Relaxed structures: F-43m SiGe(110) on Pm-3m SrTiO3(110)

3 cells of SiGe(110) on 3 of SrTiO3(110), with [1-1-2] along [1-11]; the film is strained by −0.2% and −0.2% in the plane and +0.3% along its normal. The learned potential PET-MAD placed the film on the substrate, for up to three pairs of terminations. DFT then relaxed up to 6 Å on each side of the interface, with the rest of the substrate held and the rest of the film rigid, and the same atoms of each slab alone.

The interface (Ge36H6O63Si36Sr21Ti21), relaxed in r2SCAN+rVV10:
183
Lattice="3.902 5.5182 0 -7.804 5.5182 0 0 0 57.6" pbc="T T F"
O -5.85 4.438 7.186
O -1.948 4.438 7.186
O 1.954 4.438 7.186
O 0.002 2.602 8.092
O -3.9 8.12 8.092
O 0.002 8.12 8.092
Ti -1.95 3.034 8.215
Ti 1.952 3.034 8.215
Ti -1.95 8.552 8.215
Sr 0.002 0.075 8.268
Sr -3.901 5.593 8.268
Sr 0.001 5.593 8.268
O -5.852 6.721 9.505
O -1.95 6.721 9.505
O 1.952 6.721 9.505
O -1.952 3.964 9.765
O 1.951 3.964 9.765
O -1.952 9.482 9.765
Sr -3.901 2.793 11.038
Sr 0.001 2.793 11.038
O -3.902 5.501 11
O 0 5.502 11
Ti -5.851 5.583 10.992
Ti -1.949 5.583 10.992
Ti 1.953 5.583 10.992
Sr -3.901 8.312 11.038
O -3.902 11.02 11
O -1.951 1.38 12.385
O -5.853 4.139 12.385
O -1.951 4.139 12.385
O 1.951 4.139 12.385
O -5.853 6.898 12.385
O -1.951 6.898 12.385
Sr 0 0 13.764
O -3.902 2.759 13.764
Ti -1.951 2.759 13.764
O 0 2.759 13.764
Ti 1.951 2.759 13.764
Sr -3.902 5.518 13.764
Sr 0 5.518 13.764
O -3.902 8.277 13.764
Ti -1.951 8.277 13.764
O -1.951 1.38 15.144
O -5.853 4.139 15.144
O -1.951 4.139 15.144
O 1.951 4.139 15.144
O -5.853 6.898 15.144
O -1.951 6.898 15.144
O 0 0 16.523
Sr -3.902 2.759 16.523
Sr 0 2.759 16.523
Ti -5.853 5.518 16.523
O -3.902 5.518 16.523
Ti -1.951 5.518 16.523
O 0 5.518 16.523
Ti 1.951 5.518 16.523
Sr -3.902 8.277 16.523
O -1.951 1.38 17.903
O -5.853 4.139 17.903
O -1.951 4.139 17.903
O 1.951 4.139 17.903
O -5.853 6.898 17.903
O -1.951 6.898 17.903
Sr 0 0 19.283
O -3.902 2.759 19.283
Ti -1.951 2.759 19.283
O 0 2.759 19.283
Ti 1.951 2.759 19.283
Sr -3.902 5.518 19.283
Sr 0 5.518 19.283
O -3.902 8.277 19.283
Ti -1.951 8.277 19.283
O 1.946 4.178 20.637
O -1.96 1.419 20.734
O -1.952 4.147 20.706
O -5.844 4.179 20.66
O -1.951 6.939 20.752
O -5.851 6.966 20.756
O -0.001 0.005 22
Sr -3.899 2.778 21.985
Sr 0.015 2.76 22.021
Ti -5.868 5.549 22.016
Ti 1.987 5.492 21.982
Sr -3.895 8.28 22.012
O -3.921 5.527 22.073
Ti -1.945 5.523 22.053
O 0.013 5.519 22.074
O 1.982 4.019 23.34
O -2.035 9.578 23.38
O -1.992 4.135 23.503
O -1.955 6.737 23.602
O -5.911 6.752 23.617
O 2.039 6.752 23.576
Sr 0.106 5.488 24.644
O -0.03 8.247 24.646
Ti -1.881 2.674 24.7
O -0.014 2.849 24.725
Sr -3.93 5.471 24.686
Ti -1.925 8.33 24.689
O -3.932 8.113 24.752
Ti -5.795 8.333 24.762
Sr -7.698 5.502 24.968
O 2.123 4.409 25.989
O -1.982 9.456 26.161
O -2.107 2.057 26.434
Ge -6.363 7.218 27.461
Si 1.674 4.082 27.584
Ge -0.334 5.437 27.666
Si 0.719 7.603 27.705
Ge -4.893 3.834 27.751
Si -4.238 6.135 27.757
Ge -4.538 10.123 29.43
Si 0.104 1.369 29.476
Ge -1.889 2.711 29.629
Si -2.513 8.805 29.579
Si -1.296 5.03 29.735
Ge -3.129 6.502 29.765
Si 2.057 4.142 31.499
Ge -6.473 7.366 31.511
Si -3.192 2.285 31.574
Ge -5.127 3.716 31.556
Ge 0.1 5.496 31.595
Si -4.52 6.024 31.612
Si 0.071 1.39 33.517
Ge -1.883 2.768 33.517
Si -1.23 5.068 33.517
Ge -3.183 6.447 33.517
Si -2.53 8.747 33.517
Ge -4.484 10.125 33.517
Si -3.181 2.309 35.477
Ge -5.134 3.687 35.478
Si 2.022 4.149 35.477
Ge 0.068 5.527 35.478
Si -4.481 5.988 35.477
Ge -6.435 7.366 35.478
Si 0.071 1.39 37.437
Ge -1.883 2.768 37.438
Si -1.23 5.068 37.437
Ge -3.183 6.447 37.438
Si -2.53 8.747 37.437
Ge -4.484 10.125 37.438
Si -3.181 2.309 39.398
Ge -5.134 3.687 39.398
Si 2.022 4.149 39.398
Ge 0.068 5.527 39.398
Si -4.481 5.988 39.398
Ge -6.435 7.366 39.398
Si 0.071 1.39 41.358
Ge -1.883 2.768 41.359
Si -1.23 5.068 41.358
Ge -3.183 6.447 41.359
Si -2.53 8.747 41.358
Ge -4.484 10.125 41.359
Si -3.181 2.309 43.318
Ge -5.134 3.687 43.319
Si 2.022 4.149 43.318
Ge 0.068 5.527 43.319
Si -4.481 5.988 43.318
Ge -6.435 7.366 43.319
Si 0.069 1.391 45.276
Ge -1.887 2.77 45.277
Si -1.232 5.07 45.276
Ge -3.187 6.449 45.277
Si -2.532 8.749 45.276
Ge -4.488 10.127 45.277
Si -3.188 2.311 47.235
Ge -5.141 3.691 47.234
Si 2.015 4.151 47.235
Ge 0.062 5.53 47.234
Si -4.489 5.99 47.235
Ge -6.441 7.37 47.234
Si 0.054 1.387 49.174
Ge -1.87 2.777 49.161
Si -1.247 5.066 49.174
Ge -3.171 6.455 49.161
Si -2.547 8.745 49.174
Ge -4.472 10.134 49.161
H 0.886 1.676 50.38
H -2.716 2.476 50.41
H 2.487 4.316 50.41
H -0.415 5.355 50.38
H -4.016 6.155 50.41
H -1.715 9.034 50.38

The strained slab of F-43m SiGe(110) alone (Ge36H6Si36), relaxed in r2SCAN+rVV10:
78
Lattice="3.902 5.5182 0 -7.804 5.5182 0 0 0 38.4" pbc="T T F"
Ge 1.172 1.803 7.681
Ge -0.129 5.483 7.681
Ge -1.429 9.161 7.681
Si 1.624 4.034 8.448
Si -4.88 5.873 8.448
Si 0.323 7.713 8.448
Si 0.112 1.436 9.864
Ge -1.846 2.811 9.93
Si -1.189 5.115 9.864
Ge -3.147 6.49 9.93
Si -2.489 8.794 9.864
Ge -4.447 10.168 9.93
Si -3.179 2.34 11.895
Ge -5.14 3.713 11.871
Si 2.023 4.179 11.895
Ge 0.063 5.553 11.871
Si -4.48 6.018 11.895
Ge -6.44 7.392 11.871
Si 0.081 1.423 13.85
Si -1.22 5.102 13.85
Si -2.52 8.78 13.85
Ge -1.873 2.801 13.85
Ge -3.173 6.48 13.85
Ge -4.474 10.159 13.85
Si -3.171 2.343 15.81
Ge -5.124 3.721 15.811
Si 2.032 4.182 15.81
Ge 0.079 5.56 15.811
Si -4.471 6.021 15.81
Ge -6.425 7.399 15.811
Si 0.081 1.423 17.77
Ge -1.873 2.801 17.771
Si -1.22 5.102 17.77
Ge -3.173 6.48 17.771
Si -2.52 8.78 17.77
Ge -4.474 10.159 17.771
Si -3.171 2.343 19.731
Ge -5.124 3.721 19.732
Si 2.032 4.182 19.731
Ge 0.079 5.56 19.732
Si -4.471 6.021 19.731
Ge -6.425 7.399 19.732
Si 0.081 1.423 21.691
Ge -1.873 2.801 21.692
Si -1.22 5.102 21.691
Ge -3.173 6.48 21.692
Si -2.52 8.78 21.691
Ge -4.474 10.159 21.692
Si -3.171 2.343 23.651
Ge -5.124 3.721 23.652
Si 2.032 4.182 23.651
Ge 0.079 5.56 23.652
Si -4.471 6.021 23.651
Ge -6.425 7.399 23.652
Si 0.079 1.425 25.61
Ge -1.876 2.803 25.61
Si -1.222 5.103 25.61
Ge -3.177 6.482 25.61
Si -2.522 8.782 25.61
Ge -4.478 10.161 25.61
Si -3.178 2.344 27.568
Ge -5.13 3.724 27.568
Si 2.025 4.184 27.568
Ge 0.072 5.563 27.568
Si -4.478 6.023 27.568
Ge -6.431 7.403 27.568
Si 0.064 1.421 29.507
Ge -1.86 2.81 29.494
Si -1.236 5.1 29.507
Ge -3.161 6.489 29.494
Si -2.537 8.778 29.507
Ge -4.461 10.168 29.494
H 0.896 1.71 30.713
H -2.705 2.51 30.743
H 2.497 4.349 30.743
H -0.405 5.389 30.713
H -4.006 6.188 30.743
H -1.705 9.068 30.713
